Relaxed structures: I-42d CuGaS2(110) on Fd-3m La2Hf2O7(110)

2 cells of CuGaS2(110) on 1 of La2Hf2O7(110), with [1-10] along [1-10]; the film is strained by +2.6% and +1.2% in the plane and −1.6% along its normal. The learned potential PET-MAD placed the film on the substrate, for up to three pairs of terminations. DFT then relaxed up to 6 Å on each side of the interface, with the rest of the substrate held and the rest of the film rigid, and the same atoms of each slab alone.

The strained slab of I-42d CuGaS2(110) alone (24 Cu, 24 Ga and 48 S atoms), relaxed in r2SCAN+rVV10:
96
Lattice="7.5917 0 0 0 10.7363 0 0 0 34.56" pbc="T T F"
S 0.002 0.56 6.856
S 3.798 5.928 6.857
S 3.795 0.547 7.132
S 7.591 5.915 7.132
Cu 1.818 1.538 7.624
Cu 5.614 6.906 7.624
Ga 5.794 1.479 7.656
Ga 1.998 6.847 7.656
Cu 3.719 4.77 8.816
Cu 7.515 10.139 8.816
S 1.895 3.312 8.988
S 5.602 3.318 8.963
Ga 7.54 4.559 8.959
S 1.806 8.687 8.963
S 5.691 8.681 8.988
Ga 3.744 9.927 8.96
S 3.772 0.566 10.829
S 7.584 0.599 10.813
Ga 1.898 1.911 10.819
Cu 5.658 1.894 10.783
S 7.568 5.934 10.829
S 3.788 5.967 10.813
Cu 1.862 7.262 10.783
Ga 5.694 7.279 10.819
S 1.882 3.267 12.668
S 5.674 3.262 12.659
Ga 3.78 4.586 12.665
Cu 7.572 4.574 12.664
S 1.879 8.63 12.659
S 5.677 8.635 12.668
Cu 3.777 9.942 12.664
Ga 7.575 9.954 12.665
S 3.78 0.581 14.508
S 7.572 0.58 14.517
Cu 1.879 1.891 14.507
Ga 5.676 1.901 14.513
S 3.777 5.948 14.517
S 7.575 5.949 14.508
Ga 1.881 7.27 14.513
Cu 5.674 7.259 14.507
S 1.879 3.262 16.352
S 5.677 3.267 16.361
Cu 3.777 4.574 16.357
Ga 7.575 4.586 16.358
S 1.882 8.635 16.361
S 5.674 8.63 16.352
Cu 7.572 9.942 16.357
Ga 3.78 9.954 16.358
S 3.777 0.58 18.21
S 7.575 0.581 18.201
Ga 1.881 1.901 18.206
Cu 5.674 1.891 18.2
S 3.78 5.949 18.201
S 7.572 5.948 18.21
Cu 1.879 7.259 18.2
Ga 5.676 7.27 18.206
S 5.674 3.262 20.045
S 1.879 8.63 20.045
S 1.882 3.267 20.054
Ga 3.78 4.586 20.051
Cu 7.572 4.574 20.05
S 5.677 8.635 20.054
Cu 3.777 9.942 20.05
Ga 7.575 9.954 20.051
S 3.78 0.581 21.894
S 7.572 0.58 21.903
Cu 1.879 1.891 21.893
Ga 5.676 1.901 21.898
S 3.777 5.948 21.903
S 7.575 5.949 21.894
Ga 1.881 7.27 21.898
Cu 5.674 7.259 21.893
S 1.873 3.251 23.729
S 5.685 3.286 23.745
Ga 0.003 4.599 23.747
S 5.669 8.619 23.729
S 1.889 8.654 23.745
Ga 3.799 9.967 23.747
Cu 3.763 4.569 23.776
Cu 7.559 9.937 23.776
S 3.797 0.634 25.569
S 7.496 0.628 25.598
Ga 1.839 1.863 25.588
S 0.001 6.002 25.569
S 3.7 5.996 25.598
Ga 5.634 7.231 25.588
Cu 5.621 2.123 25.738
Cu 1.825 7.491 25.738
Ga 3.898 4.157 26.897
Cu 7.516 4.213 26.91
Ga 0.102 9.525 26.897
Cu 3.72 9.581 26.91
S 1.905 3.221 27.407
S 5.701 8.59 27.407
S 5.689 3.249 27.713
S 1.893 8.617 27.713
